Relaxed structures from a DFT study of Mo(CO)6 adsorbed on hydroxylated anatase TiO2(001), with 4.7 terminal OH per nm²

They can include metastable forms and reference structures, such as a clean host or a free molecule. Learned potentials proposed many of the starting structures, and made any amorphous part.

A slab (C6H12MoO84Ti36), relaxed in r2SCAN+rVV10 with the first 63 atoms held:
139
Lattice="11.3252 0 0 0 11.3252 0 0 0 33" pbc="T T F"
H 8.209 0.358 5
H 1.219 0.565 5.51
H 5.074 3.08 5.616
O 7.602 0.597 5.709
H 11.316 2.146 5.725
O 0.296 0.587 5.818
O 3.492 0.589 5.821
H 3.692 1.567 5.768
H 7.426 2.144 5.76
O 11.254 3.138 5.788
O 4.137 3.077 5.883
O 7.269 3.125 5.881
O 0.017 5.879 6.621
O 3.733 5.895 6.627
O 7.56 5.909 6.598
O 11.28 9.149 6.622
O 3.805 9.166 6.598
O 7.571 9.197 6.658
Ti 11.31 4.165 7.205
Ti 3.755 10.856 7.22
Ti 7.536 10.867 7.233
Ti 3.772 4.221 7.28
Ti 7.527 4.213 7.252
Ti 11.322 10.812 7.269
Ti -0.001 7.499 7.414
Ti 3.772 7.538 7.405
Ti 7.549 7.511 7.417
O 9.453 11.131 7.65
O 5.666 11.151 7.643
O 1.909 3.917 7.657
O 9.411 4.004 7.693
O 5.644 4.198 7.778
O 5.663 7.532 7.775
O 9.434 7.519 7.785
O 1.884 7.566 7.78
O 1.871 10.9 7.752
O 3.765 3.738 9.233
O 7.541 3.722 9.218
O 11.323 3.737 9.187
O 7.551 11.246 9.197
O 11.315 11.25 9.237
O 3.781 11.277 9.204
O 3.774 7.502 9.328
O 7.546 7.479 9.333
O 11.324 7.494 9.337
Ti 1.874 3.714 9.639
Ti 9.431 3.734 9.633
Ti 5.655 11.305 9.639
Ti 9.438 11.298 9.65
Ti 5.659 3.75 9.663
Ti 1.887 7.501 9.727
Ti 5.658 7.518 9.728
Ti 9.437 7.51 9.728
Ti 1.89 11.271 9.658
O 1.877 1.839 10.058
O 5.665 1.846 10.059
O 9.434 1.844 10.06
O 1.883 5.615 10.093
O 5.657 5.631 10.125
O 9.435 5.617 10.103
O 1.894 9.389 10.119
O 5.66 9.404 10.093
O 9.427 9.398 10.096
O 5.645 11.287 11.604
O 9.437 11.295 11.637
O 1.866 3.721 11.671
O 5.669 3.722 11.694
O 9.431 3.724 11.681
O 1.888 7.511 11.672
O 5.659 7.516 11.699
O 9.429 7.508 11.687
O 1.888 11.296 11.657
Ti 1.89 9.414 12.04
Ti 5.654 9.409 12.029
Ti 9.432 9.413 12.028
Ti 5.653 1.828 12.081
Ti 1.884 1.862 12.106
Ti 9.43 1.863 12.097
Ti 1.879 5.612 12.097
Ti 5.667 5.588 12.126
Ti 9.433 5.601 12.128
O 3.772 9.411 12.44
O 7.544 9.409 12.42
O 11.323 9.386 12.422
O 3.762 1.849 12.533
O 7.551 1.814 12.51
O 11.314 1.805 12.549
O 3.776 5.611 12.528
O 11.32 5.598 12.543
O 7.542 5.619 12.579
O 5.668 1.423 13.973
O 1.893 6.027 13.99
O 1.883 9.426 13.992
O 9.434 9.42 13.975
O 5.66 9.476 13.976
O 1.879 1.728 14.096
O 9.411 1.695 14.093
O 5.632 5.79 14.115
O 9.451 5.87 14.074
Ti 7.544 9.401 14.34
Ti 11.324 9.403 14.335
Ti 3.779 9.435 14.364
Ti 0.004 1.432 14.517
Ti 3.787 1.428 14.513
Ti 7.54 1.382 14.477
Ti 0.009 6.088 14.515
Ti 3.768 6.096 14.481
Ti 7.555 6.055 14.561
O 3.797 7.774 15.11
O 7.524 7.775 15.133
O 11.316 7.795 15.142
O 7.593 11.045 15.144
O 11.302 11.089 15.099
O 3.715 11.074 15.151
O 4.103 2.503 15.896
O 7.17 2.499 15.893
O 0.249 5.019 15.903
O 3.418 4.973 15.906
O 11.271 2.482 16.036
H 3.871 3.476 15.971
H 0.095 4.037 16.021
O 7.603 5.05 16
H 6.22 2.516 16.121
H 7.529 4.06 16.052
H 2.482 4.972 16.174
H 10.705 2.165 16.752
O 5.514 9.481 17.077
O 9.428 0.635 17.548
O 9.524 7.229 17.517
C 6.415 9.515 17.779
C 8.976 8.079 18.04
C 8.907 11.075 18.056
Mo 7.993 9.566 19.089
C 7.073 8.102 20.209
C 7.008 10.991 20.186
C 9.549 9.603 20.43
O 6.459 0.457 20.798
O 6.563 7.3 20.838
O 10.412 9.626 21.176

A slab (C6H12MoO84Ti36), relaxed in r2SCAN+rVV10 with the first 63 atoms held:
139
Lattice="11.3252 0 0 0 11.3252 0 0 0 33" pbc="T T F"
H 8.209 0.358 5
H 1.219 0.565 5.51
H 5.074 3.08 5.616
O 7.602 0.597 5.709
H 11.316 2.146 5.725
O 0.296 0.587 5.818
O 3.492 0.589 5.821
H 3.692 1.567 5.768
H 7.426 2.144 5.76
O 11.254 3.138 5.788
O 4.137 3.077 5.883
O 7.269 3.125 5.881
O 0.017 5.879 6.621
O 3.733 5.895 6.627
O 7.56 5.909 6.598
O 11.28 9.149 6.622
O 3.805 9.166 6.598
O 7.571 9.197 6.658
Ti 11.31 4.165 7.205
Ti 3.755 10.856 7.22
Ti 7.536 10.867 7.233
Ti 3.772 4.221 7.28
Ti 7.527 4.213 7.252
Ti 11.322 10.812 7.269
Ti -0.001 7.499 7.414
Ti 3.772 7.538 7.405
Ti 7.549 7.511 7.417
O 9.453 11.131 7.65
O 5.666 11.151 7.643
O 1.909 3.917 7.657
O 9.411 4.004 7.693
O 5.644 4.198 7.778
O 5.663 7.532 7.775
O 9.434 7.519 7.785
O 1.884 7.566 7.78
O 1.871 10.9 7.752
O 3.765 3.738 9.233
O 7.541 3.722 9.218
O 11.323 3.737 9.187
O 7.551 11.246 9.197
O 11.315 11.25 9.237
O 3.781 11.277 9.204
O 3.774 7.502 9.328
O 7.546 7.479 9.333
O 11.324 7.494 9.337
Ti 1.874 3.714 9.639
Ti 9.431 3.734 9.633
Ti 5.655 11.305 9.639
Ti 9.438 11.298 9.65
Ti 5.659 3.75 9.663
Ti 1.887 7.501 9.727
Ti 5.658 7.518 9.728
Ti 9.437 7.51 9.728
Ti 1.89 11.271 9.658
O 1.877 1.839 10.058
O 5.665 1.846 10.059
O 9.434 1.844 10.06
O 1.883 5.615 10.093
O 5.657 5.631 10.125
O 9.435 5.617 10.103
O 1.894 9.389 10.119
O 5.66 9.404 10.093
O 9.427 9.398 10.096
O 5.645 11.291 11.611
O 9.437 11.294 11.636
O 1.87 3.718 11.671
O 5.66 3.72 11.692
O 9.44 3.723 11.68
O 1.89 7.508 11.682
O 5.66 7.52 11.697
O 9.427 7.511 11.682
O 1.88 11.293 11.654
Ti 1.881 9.41 12.039
Ti 5.656 9.411 12.031
Ti 9.428 9.413 12.027
Ti 5.649 1.833 12.087
Ti 1.88 1.856 12.103
Ti 9.429 1.864 12.093
Ti 1.889 5.604 12.106
Ti 5.667 5.59 12.12
Ti 9.435 5.604 12.123
O 3.768 9.419 12.432
O 7.543 9.413 12.426
O 11.318 9.383 12.428
O 3.756 1.836 12.54
O 7.55 1.81 12.506
O 11.312 1.8 12.543
O 0.004 5.605 12.542
O 3.779 5.615 12.529
O 7.545 5.605 12.56
O 5.667 1.494 13.997
O 1.907 5.945 14.027
O 9.447 5.913 14.05
O 1.877 9.443 13.991
O 9.431 9.41 13.976
O 5.656 9.477 13.98
O 1.867 1.713 14.095
O 9.414 1.704 14.09
O 5.643 5.812 14.089
Ti 3.77 9.449 14.348
Ti 7.545 9.407 14.348
Ti 11.314 9.405 14.344
Ti 0.002 1.431 14.513
Ti 3.779 1.437 14.524
Ti 7.544 1.395 14.475
Ti 0.011 6.09 14.507
Ti 3.784 6.108 14.494
Ti 7.555 6.066 14.54
O 3.785 7.785 15.105
O 7.5 7.776 15.118
O 7.579 11.063 15.131
O 11.29 11.088 15.102
O 0.015 7.792 15.153
O 3.736 11.073 15.158
O 4.002 2.506 15.914
O 7.273 2.51 15.922
O 0.102 5.042 15.916
O 11.254 2.493 16.029
H 3.865 3.494 16.002
H 0.071 4.044 15.991
H 7.582 4.082 16.047
O 3.656 5.04 15.99
O 7.62 5.073 15.989
H 6.359 2.487 16.253
H 2.981 5.305 16.63
H 10.551 2.344 16.673
O 9.318 8.96 17.126
O 1.896 6.691 17.827
C 9.695 8.177 17.867
O 9.541 4.12 18.115
C 0.885 6.786 18.356
C 9.828 5.16 18.488
Mo 10.426 6.941 19.341
C 8.607 7.061 20.3
C 11.079 8.634 20.294
O 7.595 7.123 20.823
O 0.125 9.569 20.834
C 11.191 5.853 20.902
O 0.3 5.268 21.78

A slab (C6H12MoO84Ti36), relaxed in r2SCAN+rVV10 with the first 63 atoms held:
139
Lattice="11.3252 0 0 0 11.3252 0 0 0 33" pbc="T T F"
H 8.209 0.358 5
H 1.219 0.565 5.51
H 5.074 3.08 5.616
O 7.602 0.597 5.709
H 11.316 2.146 5.725
O 0.296 0.587 5.818
O 3.492 0.589 5.821
H 3.692 1.567 5.768
H 7.426 2.144 5.76
O 11.254 3.138 5.788
O 4.137 3.077 5.883
O 7.269 3.125 5.881
O 0.017 5.879 6.621
O 3.733 5.895 6.627
O 7.56 5.909 6.598
O 11.28 9.149 6.622
O 3.805 9.166 6.598
O 7.571 9.197 6.658
Ti 11.31 4.165 7.205
Ti 3.755 10.856 7.22
Ti 7.536 10.867 7.233
Ti 3.772 4.221 7.28
Ti 7.527 4.213 7.252
Ti 11.322 10.812 7.269
Ti -0.001 7.499 7.414
Ti 3.772 7.538 7.405
Ti 7.549 7.511 7.417
O 9.453 11.131 7.65
O 5.666 11.151 7.643
O 1.909 3.917 7.657
O 9.411 4.004 7.693
O 5.644 4.198 7.778
O 5.663 7.532 7.775
O 9.434 7.519 7.785
O 1.884 7.566 7.78
O 1.871 10.9 7.752
O 3.765 3.738 9.233
O 7.541 3.722 9.218
O 11.323 3.737 9.187
O 7.551 11.246 9.197
O 11.315 11.25 9.237
O 3.781 11.277 9.204
O 3.774 7.502 9.328
O 7.546 7.479 9.333
O 11.324 7.494 9.337
Ti 1.874 3.714 9.639
Ti 9.431 3.734 9.633
Ti 5.655 11.305 9.639
Ti 9.438 11.298 9.65
Ti 5.659 3.75 9.663
Ti 1.887 7.501 9.727
Ti 5.658 7.518 9.728
Ti 9.437 7.51 9.728
Ti 1.89 11.271 9.658
O 1.877 1.839 10.058
O 5.665 1.846 10.059
O 9.434 1.844 10.06
O 1.883 5.615 10.093
O 5.657 5.631 10.125
O 9.435 5.617 10.103
O 1.894 9.389 10.119
O 5.66 9.404 10.093
O 9.427 9.398 10.096
O 5.651 11.288 11.607
O 9.436 11.297 11.639
O 1.87 3.72 11.674
O 5.665 3.722 11.694
O 9.432 3.726 11.677
O 1.887 7.509 11.674
O 5.659 7.517 11.698
O 9.427 7.509 11.686
O 1.883 11.291 11.654
Ti 1.884 9.41 12.038
Ti 5.661 9.41 12.028
Ti 9.427 9.416 12.029
Ti 5.655 1.83 12.085
Ti 1.883 1.855 12.108
Ti 9.432 1.87 12.093
Ti 1.878 5.607 12.101
Ti 5.668 5.588 12.124
Ti 9.431 5.605 12.126
O 3.771 9.413 12.43
O 7.544 9.407 12.427
O 11.32 9.38 12.423
O 3.764 1.841 12.531
O 7.554 1.816 12.514
O 11.312 1.807 12.545
O 3.776 5.618 12.532
O 11.323 5.6 12.544
O 7.539 5.614 12.572
O 5.666 1.449 13.984
O 1.895 6.005 14.009
O 1.881 9.417 13.992
O 9.432 9.43 13.974
O 5.66 9.483 13.976
O 1.881 1.672 14.079
O 9.42 1.742 14.099
O 5.632 5.793 14.112
O 9.447 5.879 14.061
Ti 3.773 9.432 14.345
Ti 11.315 9.397 14.336
Ti 7.54 9.412 14.352
Ti 3.783 1.413 14.509
Ti 7.545 1.407 14.485
Ti 11.311 1.426 14.516
Ti 0.004 6.084 14.515
Ti 3.775 6.101 14.481
Ti 7.557 6.06 14.558
O 3.811 7.782 15.117
O 7.532 7.778 15.12
O 11.304 7.792 15.147
O 7.608 11.072 15.126
O 11.318 11.084 15.1
O 3.732 11.055 15.167
O 4.032 2.483 15.907
O 7.177 2.519 15.905
O 0.168 5.011 15.903
O 3.477 4.987 15.927
O 0.005 2.457 16.047
H 3.85 3.467 15.97
H 0.049 4.026 16.025
O 7.613 5.064 16
H 7.547 4.074 16.063
H 6.238 2.519 16.164
H 2.565 5.043 16.257
H 0.486 2.082 16.797
O 5.808 9.537 17.101
O 1.903 7.173 17.518
O 1.805 0.579 17.575
C 4.909 9.552 17.804
C 2.406 8.047 18.051
C 2.363 11.039 18.077
Mo 3.324 9.556 19.11
C 4.274 8.118 20.235
C 4.26 11.009 20.22
C 1.755 9.539 20.436
O 4.781 0.487 20.84
O 4.796 7.327 20.869
O 0.882 9.528 21.171

A slab (C6H12MoO84Ti36), relaxed in r2SCAN+rVV10 with the first 63 atoms held:
139
Lattice="11.3252 0 0 0 11.3252 0 0 0 33" pbc="T T F"
H 8.209 0.358 5
H 1.219 0.565 5.51
H 5.074 3.08 5.616
O 7.602 0.597 5.709
H 11.316 2.146 5.725
O 0.296 0.587 5.818
O 3.492 0.589 5.821
H 3.692 1.567 5.768
H 7.426 2.144 5.76
O 11.254 3.138 5.788
O 4.137 3.077 5.883
O 7.269 3.125 5.881
O 0.017 5.879 6.621
O 3.733 5.895 6.627
O 7.56 5.909 6.598
O 11.28 9.149 6.622
O 3.805 9.166 6.598
O 7.571 9.197 6.658
Ti 11.31 4.165 7.205
Ti 3.755 10.856 7.22
Ti 7.536 10.867 7.233
Ti 3.772 4.221 7.28
Ti 7.527 4.213 7.252
Ti 11.322 10.812 7.269
Ti -0.001 7.499 7.414
Ti 3.772 7.538 7.405
Ti 7.549 7.511 7.417
O 9.453 11.131 7.65
O 5.666 11.151 7.643
O 1.909 3.917 7.657
O 9.411 4.004 7.693
O 5.644 4.198 7.778
O 5.663 7.532 7.775
O 9.434 7.519 7.785
O 1.884 7.566 7.78
O 1.871 10.9 7.752
O 3.765 3.738 9.233
O 7.541 3.722 9.218
O 11.323 3.737 9.187
O 7.551 11.246 9.197
O 11.315 11.25 9.237
O 3.781 11.277 9.204
O 3.774 7.502 9.328
O 7.546 7.479 9.333
O 11.324 7.494 9.337
Ti 1.874 3.714 9.639
Ti 9.431 3.734 9.633
Ti 5.655 11.305 9.639
Ti 9.438 11.298 9.65
Ti 5.659 3.75 9.663
Ti 1.887 7.501 9.727
Ti 5.658 7.518 9.728
Ti 9.437 7.51 9.728
Ti 1.89 11.271 9.658
O 1.877 1.839 10.058
O 5.665 1.846 10.059
O 9.434 1.844 10.06
O 1.883 5.615 10.093
O 5.657 5.631 10.125
O 9.435 5.617 10.103
O 1.894 9.389 10.119
O 5.66 9.404 10.093
O 9.427 9.398 10.096
O 5.643 11.287 11.607
O 9.436 11.295 11.637
O 1.871 3.72 11.67
O 5.664 3.72 11.693
O 9.43 3.722 11.679
O 1.882 7.513 11.672
O 5.658 7.518 11.698
O 9.43 7.508 11.686
O 1.882 11.296 11.656
Ti 1.88 9.412 12.042
Ti 5.653 9.407 12.032
Ti 9.428 9.412 12.028
Ti 5.649 1.827 12.083
Ti 1.883 1.859 12.108
Ti 9.428 1.862 12.097
Ti 1.883 5.609 12.093
Ti 5.662 5.587 12.121
Ti 9.438 5.599 12.123
O 3.767 9.413 12.436
O 7.541 9.409 12.425
O 11.317 9.39 12.431
O 3.758 1.841 12.539
O 7.549 1.811 12.507
O 3.777 5.616 12.524
O 11.324 5.594 12.534
O 11.313 1.808 12.551
O 7.542 5.616 12.568
O 5.667 1.439 13.98
O 1.898 6.022 13.986
O 1.874 9.435 13.993
O 9.43 9.413 13.972
O 5.657 9.466 13.982
O 1.876 1.726 14.102
O 9.408 1.7 14.092
O 5.63 5.79 14.107
O 9.455 5.872 14.065
Ti 7.544 9.395 14.348
Ti 11.31 9.409 14.348
Ti 3.767 9.434 14.355
Ti 0 1.444 14.519
Ti 3.785 1.423 14.522
Ti 7.539 1.377 14.474
Ti 7.555 6.049 14.537
Ti 0.017 6.091 14.503
Ti 3.772 6.099 14.483
O 0 7.788 15.133
O 3.795 7.78 15.111
O 7.518 7.76 15.129
O 7.585 11.044 15.137
O 11.296 11.103 15.095
O 3.732 11.064 15.162
O 4.082 2.495 15.907
O 7.205 2.49 15.907
O 0.254 5.045 15.911
O 3.421 4.97 15.899
O 11.25 2.51 16.032
H 3.864 3.471 15.975
H 7.537 4.03 16.012
H 0.108 4.06 16.015
O 7.607 5.025 15.964
H 6.269 2.482 16.181
H 2.488 4.978 16.177
H 10.623 2.32 16.739
O 9.522 9.128 17.066
O 5.663 6.806 17.638
C 9.137 8.356 17.819
O 9.589 4.379 18.147
C 6.646 6.902 18.206
C 9.165 5.382 18.489
Mo 8.394 7.127 19.28
C 7.617 8.802 20.166
C 10.138 7.369 20.331
O 7.187 9.734 20.667
C 7.598 6.01 20.809
O 11.113 7.51 20.908
O 7.147 5.405 21.666
